Relaxed structures: Rh(001) on HfSiO4(101) (zircon structure)

The metal film is strained to fit the substrate, and the learned potential PET-MAD placed it. DFT then relaxed the substrate's upper half and the film's two nearest planes, with the rest of the film rigid.

The strained film alone (32 Rh atoms), relaxed in r2SCAN+rVV10:
32
Lattice="5.5184 0 0 2.2955 10.5557 0 0 0 26.1551" pbc="T T F"
Rh 0.469 1.342 14.691
Rh 3.237 1.336 14.695
Rh 1.728 3.77 14.953
Rh 4.478 3.78 14.954
Rh 1.587 6.626 14.983
Rh 4.35 6.62 14.981
Rh 4.194 9.478 14.955
Rh 6.947 9.475 14.953
Rh 3.011 5.283 16.749
Rh 5.765 5.288 16.749
Rh 2.908 7.954 16.749
Rh 5.669 7.951 16.749
Rh 0.5 0.03 16.854
Rh 3.258 0.027 16.855
Rh 3.118 2.654 16.851
Rh 5.875 2.657 16.852
Rh 1.81 1.342 18.674
Rh 4.569 1.342 18.674
Rh 1.694 3.98 18.674
Rh 4.453 3.98 18.674
Rh 1.578 6.619 18.674
Rh 4.337 6.619 18.674
Rh 4.222 9.258 18.674
Rh 6.981 9.258 18.674
Rh 0.488 0.022 20.568
Rh 3.248 0.022 20.568
Rh 3.132 2.661 20.568
Rh 5.891 2.661 20.568
Rh 3.016 5.3 20.568
Rh 5.775 5.3 20.568
Rh 2.9 7.939 20.568
Rh 5.659 7.939 20.568

The substrate's slab alone (8 Hf, 32 O and 8 Si atoms), relaxed in r2SCAN+rVV10:
48
Lattice="5.5184 0 0 2.2955 10.5557 0 0 0 26.1551" pbc="T T F"
O 4.933 0.012 5.5
O 1.772 3.197 5.501
O 3.321 5.29 5.5
O 5.679 8.475 5.501
Hf 0.787 1.461 5.626
Hf 4.694 6.739 5.626
O 4.683 2.662 5.895
O 3.071 7.94 5.895
Si 2.073 4.594 6.246
Si 5.98 9.872 6.246
O 2.343 0.309 6.289
O 6.25 5.587 6.289
Si 4.738 2.62 7.476
Si 3.127 7.898 7.476
O 0.556 1.631 7.64
O 4.463 6.909 7.64
O 2.191 4.507 7.919
O 6.098 9.785 7.919
O 3.47 2.039 8.279
O 4.924 4.003 8.279
O 1.858 7.317 8.279
O 3.313 9.281 8.279
Hf 2.064 0.515 8.593
Hf 5.971 5.793 8.593
Hf 3.125 3.814 9.654
Hf 7.032 9.092 9.654
O 0.3 0.299 9.977
O 1.755 2.265 9.977
O 4.207 5.577 9.977
O 5.662 7.543 9.977
O 1.421 5.075 10.364
O 5.328 10.353 10.364
O 4.656 2.681 10.62
O 3.045 7.959 10.62
Si 0.476 1.691 10.771
Si 4.382 6.969 10.771
O 2.875 3.999 11.986
Si 1.54 4.988 12.047
O 6.782 9.277 11.986
Si 5.447 10.265 12.047
O 0.538 1.644 12.353
O 4.445 6.922 12.353
Hf 4.435 2.844 12.629
Hf 2.824 8.122 12.629
O 3.45 1.11 12.783
O 5.806 4.293 12.782
O 1.838 6.388 12.783
O 4.194 9.571 12.782

The strained film alone (32 Rh atoms), relaxed in r2SCAN+rVV10:
32
Lattice="5.5184 0 0 2.2955 10.5557 0 0 0 26.1551" pbc="T T F"
Rh 1.178 1.1 15.14
Rh 3.938 1.1 15.14
Rh 1.063 3.739 15.14
Rh 3.822 3.739 15.14
Rh 3.706 6.378 15.14
Rh 6.465 6.378 15.14
Rh 3.59 9.017 15.14
Rh 6.349 9.017 15.14
Rh 2.496 2.422 16.952
Rh 5.255 2.422 16.952
Rh 2.38 5.061 16.952
Rh 5.139 5.061 16.952
Rh 2.264 7.7 16.952
Rh 5.023 7.7 16.952
Rh 4.907 10.338 16.952
Rh 7.666 10.338 16.952
Rh 1.173 1.103 18.834
Rh 3.932 1.103 18.834
Rh 1.057 3.742 18.834
Rh 3.816 3.742 18.834
Rh 3.701 6.381 18.834
Rh 6.46 6.381 18.834
Rh 3.585 9.02 18.834
Rh 6.344 9.02 18.834
Rh 2.495 2.422 20.729
Rh 5.254 2.422 20.729
Rh 2.379 5.061 20.729
Rh 5.138 5.061 20.729
Rh 2.263 7.7 20.729
Rh 5.022 7.7 20.729
Rh 4.906 10.339 20.729
Rh 7.666 10.339 20.729
